Relaxed structures: amorphous In30Mg30Sn24W16 oxide

A learned potential made each cell by melting and quenching, and DFT then relaxed it at 0 K.

A cell of the glass, with its volume free (In12Mg11O65Sn9W6), relaxed in r2SCAN+rVV10:
103
Lattice="10.8922 0 0 0 10.8922 0 0 0 10.8922" pbc="T T T"
Mg 0.171 0.619 0.001
Sn 5.994 2.799 0.055
O 10.795 5.233 0.143
O 7.989 3.243 0.377
O 8.341 6.5 0.436
O 2.412 4.386 0.738
W 10.266 6.809 0.81
O 6.73 0.913 0.918
O 5.459 4.675 0.948
Mg 0.821 3.264 0.984
O 6.744 9.146 0.984
O 1.754 1.301 1.055
O 1.207 7.247 1.199
O 4.503 2.356 1.361
O 9.674 0.957 1.474
O 3.795 7.743 1.467
In 8.412 10.263 1.482
O 4.277 10.614 1.595
In 6.952 5.829 1.777
O 9.965 8.795 1.845
Sn 8.736 2.607 2.163
Sn 3.772 4.138 2.161
O 1.99 9.65 2.378
W 2.441 0.462 2.476
O 10.454 3.52 2.529
In 5.304 8.771 2.492
O 9.809 6.601 2.685
In 5.565 1.289 2.882
Sn 2.401 7.462 2.865
O 7.926 4.439 2.969
O 2.426 3.097 3.246
O 6.205 7.05 3.263
O 3.461 5.808 3.382
O 7.462 1.872 3.509
O 1.052 0.861 3.584
O 8.407 9.601 3.565
W 9.883 8.387 3.743
Mg 9.626 5.051 3.847
O 5.041 3.372 3.853
O 5.761 10.268 3.914
O 3.652 0.87 3.952
O 0.833 7.705 4.041
Mg 0.658 3.038 4.134
O 3.685 8.379 4.307
In 6.922 3.778 4.743
In 4.844 6.676 4.898
O 10.615 9.666 4.938
O 9.913 1.867 4.954
O 0.287 4.748 4.979
O 8.967 7.484 4.989
In 3.402 2.95 5.216
In 7.22 9.799 5.294
In 4.106 10.217 5.371
Sn 0.517 0.591 5.546
O 8.604 4.859 5.624
Mg 1.155 8.531 5.842
O 1.527 2.318 5.916
O 6.017 5.351 5.925
O 3.071 4.962 6.001
O 2.128 10.318 6.046
O 6.297 8.137 6.115
O 7.096 2.408 6.32
Mg 7.728 6.552 6.446
O 8.454 10.693 6.636
Sn 8.945 1.847 6.683
Sn 10.375 4.941 6.738
O 1.011 6.785 6.749
O 5.616 10.862 6.655
O 4.552 2.906 7.007
O 3.826 7.239 7.015
W 2.564 5.928 7.407
O 10.621 0.788 7.467
O 0.664 9.216 7.709
Sn 5.878 1.648 7.8
O 9.752 3.311 7.788
In 5.45 4.802 7.877
O 9.458 6.194 7.939
O 3.621 9.692 7.99
O 1.19 4.571 8.06
In 5.432 8.341 8.078
O 8.774 8.557 8.085
Mg 0.785 2.532 8.211
W 2.017 10.35 8.283
O 2.231 1.21 8.38
O 6.588 6.574 8.406
Mg 0.018 7.532 8.417
W 8.568 10.267 8.542
O 8.005 1.334 8.586
O 3.592 5.159 8.783
O 6.386 3.39 9.05
O 6.876 9.906 9.133
O 1.85 6.961 9.213
Mg 8.283 6.906 9.361
O 5.155 1.177 9.662
Mg 9.079 2.848 9.652
Mg 1.794 5.114 9.998
O 4.675 8.762 10.022
O 9.566 10.469 10.014
O 1.728 10.002 10.084
O 0.055 2.449 10.152
O 10.155 7.794 10.209
In 2.736 8.173 10.644
Sn 5.523 10.427 10.798

A cell of the glass, with its volume free (In10Mg11O62Sn9W6), relaxed in r2SCAN+rVV10:
98
Lattice="10.831 0 0 0 10.831 0 0 0 10.831" pbc="T T T"
In 10.401 2.287 0.035
O 1.859 9.604 0.083
W 0.947 5.315 0.181
O 9.676 0.431 0.313
O 5.75 3.554 0.324
O 9.73 5.591 0.271
O 2.65 4.815 0.502
O 8.455 3.183 0.623
O 5.546 6.313 0.578
O 6.531 0.69 0.71
W 2.67 0.582 0.935
In 10.759 9.672 1.013
O 0.392 3.85 1.4
O 1.022 6.664 1.36
O 3.054 2.313 1.474
Sn 6.823 2.441 1.529
In 5.869 9.716 1.728
O 3.969 10.573 1.805
Mg 9.213 4.582 1.927
O 1.285 0.266 2.11
W 6.175 6.497 2.266
O 7.574 7.611 2.379
O 7.179 4.894 2.476
Mg 2.105 3.785 2.552
O 5.01 7.977 2.619
O 10.218 8.599 2.689
O 9.315 0.404 3.122
O 10.102 5.67 3.233
O 6.208 2.379 3.379
Sn 0.621 7.109 3.421
O 6.849 10.236 3.391
O 2.066 8.425 3.534
O 9.27 3.131 3.58
O 5.12 5.815 3.703
In 8.519 9.146 3.726
O 2.23 5.72 3.767
Mg 3.647 7.384 3.902
Mg 1.438 10.202 3.92
W 9.607 1.557 4.429
O 2.42 3.095 4.384
In 6.179 4.146 4.536
Mg 6.418 0.863 4.616
O 0.511 1.304 4.674
In 9.66 4.95 5.063
O 10.806 9.665 5.125
O 2.893 10.702 5.155
O 7.677 5.307 5.418
O 10.732 7.002 5.416
O 8.27 0.646 5.478
Sn 2.483 4.695 5.484
Mg 2.219 1.642 5.649
O 5.592 10.39 5.75
O 8.395 8.582 5.789
O 4.502 4.386 5.918
O 3.906 8.229 5.992
O 6.453 2.505 6.097
O 9.366 2.723 6.174
O 0.409 4.585 6.413
W 10.239 8.706 6.501
W 3.967 9.976 6.493
Mg 6.852 9.307 6.93
O 3.904 1.472 6.961
O 2.6 5.93 6.953
Sn 7.922 1.665 7.311
O 1.274 2.139 7.331
Mg 4.371 6.575 7.288
In 7.594 5.964 7.36
Mg 0.754 6.321 7.357
Sn 5.023 3.159 7.489
O 0.967 8.239 7.477
O 6.22 7.531 7.626
O 9.479 7.019 7.716
O 9.913 9.986 7.667
Sn 10.514 3.27 7.826
O 2.506 10.312 7.844
O 4.957 9.811 8.083
O 5.826 4.919 8.233
O 7.507 10.687 8.231
O 8.73 4.349 8.262
Sn 2.605 1.404 8.626
O 9.442 1.766 8.726
O 6.478 2.251 8.733
O 3.58 3.187 8.916
O 3.843 7.31 9.105
In 2.206 8.61 9.149
Mg 9.203 10.59 9.369
O 0.803 6.479 9.487
In 5.867 0.227 9.575
O 0.423 3.863 9.621
O 7.523 6.393 9.704
Sn 9.473 6.969 9.737
Sn 5.74 7.432 9.67
In 7.253 4.131 9.788
O 3.858 0.675 10.144
O 1.475 1.372 10.324
O 9.65 8.809 10.258
O 6.137 9.121 10.568
Mg 3.886 3.44 10.797

A cell of the glass, with its volume free (In12Mg11O65Sn9W6), relaxed in r2SCAN+rVV10:
103
Lattice="11.0119 0 0 0 11.0119 0 0 0 11.0119" pbc="T T T"
O 1.175 7.289 0.125
In 8.118 3.435 0.303
Mg 10.841 5.843 0.31
In 7.774 6.818 0.27
W 1.716 3.491 0.415
O 3.45 3.94 0.606
O 8.89 8.732 0.607
O 1.873 10.778 0.667
O 4.802 0.494 0.827
O 5.986 3.073 0.774
O 5.573 6.589 0.774
O 9.129 5.12 1.147
W 8.478 10.445 1.181
W 3.514 10.396 1.43
O 0.919 4.692 1.544
O 1.288 2.186 1.584
O 8.021 1.545 1.948
O 7.183 9.797 2.175
O 9.895 10.756 2.261
O 7.745 6.989 2.423
O 4.06 8.941 2.435
Mg 0.849 0.293 2.502
Sn 5.86 2.031 2.514
In 5.606 7.17 2.734
O 2.917 0.375 2.827
Mg 0.535 3.331 3.126
Sn 9.03 5.633 3.139
O 1.276 9.519 3.266
O 5.38 5.216 3.386
O 5.542 0.323 3.492
O 9.68 3.764 3.501
O 10.71 6.658 3.531
O 4.306 2.789 3.615
Sn 8.929 1.856 3.847
Mg 3.53 4.788 3.781
O 11.009 1.514 3.944
O 7.045 2.842 3.942
O 2.815 6.624 4.11
In 10.666 8.816 4.207
In 6.844 9.869 4.294
O 1.68 4.247 4.372
In 2.861 8.665 4.402
O 5.929 8.058 4.526
In 3.896 0.918 4.643
O 7.863 5.443 4.843
O 8.054 0.359 4.924
O 8.783 8.714 4.869
Sn 6.122 4.287 5.003
Sn 1.062 6.097 5.138
Mg 7.576 7.298 5.407
O 1.114 8.058 5.654
O 3.716 10.047 5.732
O 2.252 1.515 5.782
O 9.332 2.271 5.863
O 4.316 4.515 5.897
Sn 0.161 1.349 6.084
Mg 9.057 4.186 6.13
O 10.312 5.738 6.07
O 10.908 10.421 6.092
In 2.503 3.496 6.199
O 5.213 1.002 6.446
Mg 7.314 1.514 6.463
O 7.056 3.54 6.604
Mg 9.014 9.918 6.566
O 7.104 9.146 6.683
O 1.947 5.394 6.933
O 0.6 3.156 6.976
O 5.047 7.138 7.339
Mg 1.019 9.11 7.336
O 7.585 6.677 7.388
W 4.16 10.949 7.595
O 8.115 0.246 7.737
O 9.999 8.539 7.81
In 3.693 5.74 7.87
In 9.669 6.446 7.906
W 6.423 8.086 7.955
O 2.359 10.791 7.951
O 9.249 4.333 8.191
O 2.432 7.731 8.232
O 10.694 1.223 8.328
O 5.051 9.541 8.267
Mg 7.026 4.134 8.467
Sn 10.871 3.282 8.819
O 4.955 4.382 8.886
O 4.474 1.028 8.975
Sn 8.812 1.022 9.356
O 7.306 2.418 9.454
O 1.058 9.255 9.502
O 7.012 8.116 9.642
In 1.109 0.307 9.749
O 1.629 2.333 9.904
In 10.099 8.765 9.89
O 9.633 6.729 10.002
O 0.764 4.593 10.071
O 3.527 6.324 10.062
W 2.472 7.862 10.053
Mg 5.836 1.398 10.339
O 7.113 5.052 10.271
O 9.806 2.552 10.446
O 9.995 10.804 10.502
O 7.475 0.18 10.782
Sn 5.09 4.939 10.8
O 3.557 9.097 10.831

A cell of the glass, with its volume free (In10Mg11O62Sn9W6), relaxed in r2SCAN+rVV10:
98
Lattice="10.7209 0 0 0 10.7209 0 0 0 10.7209" pbc="T T T"
O 1.338 6.967 0.035
O 6.955 7.992 0.113
O 3.434 8.883 0.056
Mg 2.956 3.319 0.738
W 6.2 3.731 0.701
Sn 3.781 0.001 0.78
O 6.657 5.483 0.853
Sn 3.255 6.941 0.896
O 10.281 8.578 0.852
Mg 8.383 9.473 0.854
Mg 10.383 6.601 1.327
O 2.988 5.121 1.713
W 9.503 1.923 1.762
O 8.121 3.39 1.854
O 8.207 0.694 1.993
O 0.094 0.705 2.114
Sn 6.757 7.146 2.089
O 4.79 7.663 2.109
Mg 0.72 9.522 2.124
O 5.403 3.252 2.181
O 5.034 0.417 2.252
O 8.638 6.462 2.273
O 2.497 10.461 2.405
O 2.136 7.89 2.453
O 7.444 8.935 2.524
O 2.481 2.643 2.627
O 10.332 3.023 3.01
O 0.449 5.683 3.048
In 9.025 4.689 3.237
In 3.717 9.009 3.411
In 6.73 10.603 3.426
Sn 2.043 4.412 3.451
Mg 1.482 1.162 3.633
In 4.445 2.012 3.61
O 5.943 5.77 3.605
O 10.62 8.795 3.784
Sn 1.182 7.371 4.176
O 6.32 1.719 4.456
O 2.758 6.02 4.536
O 3.925 3.906 4.58
O 5.119 9.691 4.68
O 3.111 1.144 4.944
W 4.846 5.514 4.972
O 0.182 0.798 5.081
O 9.12 5.346 5.133
Mg 9.822 9.932 5.146
O 7.861 10.283 5.226
O 2.472 8.69 5.336
O 1.286 3.618 5.419
O 7.587 7.424 5.368
O 4.752 7.211 5.676
O 8.423 2.906 5.883
O 0.399 6.71 5.896
W 9.125 6.888 6.137
Sn 7.23 1.238 6.189
O 5.923 4.785 6.153
Mg 3.806 10.448 6.178
In 6.244 8.825 6.253
In 10.319 2.197 6.402
In 2.751 2.502 6.533
Mg 1.413 5.185 6.567
O 9.552 8.627 6.624
O 5.695 0.148 6.952
Sn 3.007 7.602 6.965
O 3.208 5.668 7.231
In 7.512 4.149 7.356
O 8.928 0.674 7.483
O 8.654 6.05 7.65
O 2.949 0.695 7.682
O 4.297 8.858 7.711
O 4.126 3.195 7.868
O 6.767 2.203 7.997
O 0.765 2.542 8.145
O 6.902 8.339 8.229
Mg 8.637 9.468 8.241
O 0.523 5.217 8.272
O 1.529 8.049 8.277
In 4.816 1.367 8.615
O 9.082 3.364 8.625
Mg 4.546 4.953 8.73
O 6.573 5.004 8.982
Mg 1.69 1.072 9.125
O 9.636 7.981 9.188
Sn 8.298 1.561 9.27
W 10.641 4.105 9.474
Sn 5.267 8.56 9.531
In 7.838 6.5 9.634
W 0.559 8.389 9.789
O 0.857 10.154 9.845
O 4.379 6.699 9.872
O 8.368 10.454 9.917
O 5.269 10.553 10.015
O 3.062 1.527 10.501
O 4.639 3.866 10.493
O 9.64 5.337 10.465
O 6.908 2.292 10.564
O 1.275 3.773 10.564
O 9.826 2.204 10.687

A cell of the glass, with its volume free (In12Mg12O66Sn9W6), relaxed in r2SCAN+rVV10:
105
Lattice="10.9273 0 0 0 10.9273 0 0 0 10.9273" pbc="T T T"
W 2.363 2.527 0.093
O 9.846 8.491 0.219
O 4.536 8.95 0.341
Mg 8.065 1.834 0.626
Mg 10.646 4.61 0.627
Mg 5.27 6.908 0.68
O 6.98 8.081 0.736
O 1.833 4.443 0.903
O 1.965 8.57 1.017
O 3.969 3.083 1.25
Sn 8.666 7.031 1.365
O 7.842 10.828 1.429
O 5.351 0.676 1.53
O 9.53 3.087 1.452
O 1.512 1.946 1.602
In 0.149 9.431 1.626
O 10.476 6.235 1.716
O 6.899 2.778 2.002
In 6.083 9.598 2.236
O 7.645 5.548 2.367
O 4.295 6.518 2.436
Sn 3.083 4.667 2.488
W 5.159 2.149 2.631
O 9.254 8.43 2.825
In 10.873 2.095 2.883
O 4.086 9.209 2.911
O 10.689 10.903 3.02
Sn 8.385 3.792 3.096
O 1.993 6.237 3.113
Mg 8.713 0.127 3.195
O 3.578 1.463 3.3
O 4.868 4.016 3.311
W 3.008 7.878 3.433
O 6.496 7.847 3.542
O 1.232 8.57 3.558
O 10.35 4.368 3.739
In 10.837 6.635 3.699
In 6 5.86 3.76
O 8.904 1.962 3.939
O 2.225 3.71 4.121
O 7.147 10.316 4.106
O 5.917 1.82 4.29
Sn 8.076 8.543 4.535
O 7.427 4.445 4.819
Mg 0.564 9.96 4.825
Sn 2.589 1.829 4.97
O 0.495 2.013 4.98
O 9.11 6.875 4.986
O 3.453 7.725 5.094
O 2.284 10.848 5.304
Sn 0.628 4.115 5.385
O 9.597 9.702 5.378
Mg 6.531 0.468 5.645
O 5.062 5.427 5.57
O 0.842 6.084 5.59
In 5.76 3.42 5.831
Mg 9.394 2.066 5.874
O 3.928 2.368 6.301
O 9.794 3.951 6.489
In 8.555 5.583 6.454
O 7.229 8.359 6.459
O 7.338 2.127 6.62
O 1.218 8.802 6.613
O 5.088 10.231 6.827
O 1.407 3.529 7.116
In 2.805 10.094 7.115
In 9.413 8.84 7.241
Sn 1.268 6.983 7.358
O 7.702 10.682 7.354
In 4.934 6.099 7.459
Mg 3.222 3.577 7.74
O 10.003 1.532 7.795
O 2.872 5.83 7.834
O 10.145 6.918 7.753
O 7.152 5.678 7.936
W 6.322 9.343 7.877
O 5.183 3.973 7.962
O 1.639 0.571 8.239
Sn 8.015 1.488 8.45
In 10.659 3.596 8.456
O 5.444 7.835 8.458
O 10.433 9.861 8.661
O 7.997 8.558 8.879
O 3.25 9.447 9.001
O 8.521 3.411 9.078
W 0.18 0.475 9.267
Sn 6.643 4.086 9.342
O 1.439 7.521 9.418
O 6.23 10.289 9.471
O 2.891 3.651 9.644
Mg 7.312 6.854 9.552
O 0.273 5.119 9.699
Mg 10.415 6.984 9.809
O 6.522 2.057 9.912
Mg 2.194 5.474 9.906
O 0.621 2.325 10.034
O 9.024 0.738 10.067
O 6.043 5.559 10.434
Mg 5.16 0.629 10.487
O 3.307 1.123 10.503
O 8.796 6.085 10.531
O 3.602 6.67 10.547
W 3.003 8.392 10.464
In 8.239 9.728 10.62
O 0.653 10.749 10.857

A cell of the glass, with its volume free (In12Mg11O65Sn9W6), relaxed in r2SCAN+rVV10:
103
Lattice="11.0565 0 0 0 11.0565 0 0 0 11.0565" pbc="T T T"
In 8.53 9.287 0.034
O 4.494 5.929 0.109
In 0.035 3.284 0.261
In 7.029 3.535 0.26
Mg 5.505 9.355 0.531
O 6.898 1.415 0.698
O 1.691 6.687 0.704
Sn 3.415 4.413 0.899
O 4.876 3.098 1.006
In 6.36 6.33 1.015
Mg 10.604 6.359 1.046
O 3.751 8.285 1.238
O 7.016 8.235 1.318
Sn 8.809 1.304 1.504
O 1.805 3.338 1.51
Sn 5.026 1.171 1.587
O 9.156 10.478 1.635
O 0.038 1.416 1.733
O 10.5 4.432 1.928
O 7.078 4.588 2.027
O 3.084 1.013 2.143
W 2.293 7.805 2.239
O 1.277 9.241 2.221
O 5.544 10.399 2.4
O 3.052 5.595 2.514
O 9.004 6.489 2.579
W 1.56 1.609 2.812
Mg 10.731 10.36 2.846
O 0.556 6.795 2.865
O 8.558 2.464 3.023
Sn 8.784 4.467 3.118
O 5.566 6.642 3.146
Mg 7.363 7.776 3.27
In 1.158 4.797 3.407
O 5.63 1.507 3.49
O 9.908 8.845 3.645
O 1.169 0.249 3.84
O 3.06 7.682 3.869
O 1.736 2.864 4.125
O 4.753 4.202 4.196
W 4.221 5.943 4.246
W 10.152 7.188 4.167
W 5.757 10.658 4.275
O 9.573 0.266 4.394
O 6.921 9.31 4.443
O 10.343 5.011 4.507
In 6.32 2.902 4.934
O 8.478 7 4.95
O 4.197 10.125 4.89
O 7.887 4.209 4.987
O 2.544 5.292 5.002
O 0.199 7.339 5.524
Mg 3.091 3.314 5.642
O 6.296 0.744 5.651
O 4.828 6.606 5.782
O 0.462 9.962 5.996
W 9.966 10.821 6.033
O 2.89 1.28 6.269
In 2.545 10.313 6.32
In 9.438 4.756 6.415
Mg 7.972 7.92 6.522
O 5.007 3.128 6.614
O 8.705 9.757 6.797
Mg 4.749 1.174 6.986
O 10.277 1.235 7.006
O 2.933 8.388 6.992
Mg 1.31 7.208 7.132
O 6.391 8.339 7.379
O 2.453 3.703 7.501
O 0.055 5.51 7.522
O 8.482 6.367 7.647
Sn 4.656 7.562 7.628
O 8.729 3.65 8.009
Mg 2.041 1.74 8.122
Mg 6.91 10.076 8.08
O 4.979 10.658 8.084
O 11.031 8.226 8.229
O 5.156 5.627 8.26
O 7.538 0.911 8.412
O 1.828 10.863 8.397
Sn 4.303 3.775 8.507
In 7.17 4.985 8.569
O 2.312 6.399 8.728
O 3.96 1.838 8.848
Sn 1.246 4.605 8.846
In 9.344 1.777 8.871
In 9.94 6.669 9.116
O 0.482 2.663 9.293
O 6.104 3.305 9.449
Sn 0.476 9.728 9.377
Mg 3.55 10.258 9.424
O 4.483 8.319 9.535
In 5.888 0.974 9.629
O 9.981 10.819 9.868
O 2.865 4.124 10.057
O 6.869 9.875 10.121
O 10.979 5.214 10.321
Sn 3.021 7.301 10.384
O 2.064 9.125 10.36
O 7.609 5.491 10.538
O 9.95 7.824 10.864
O 4.56 0.045 11.019
O 9.111 2.543 10.976
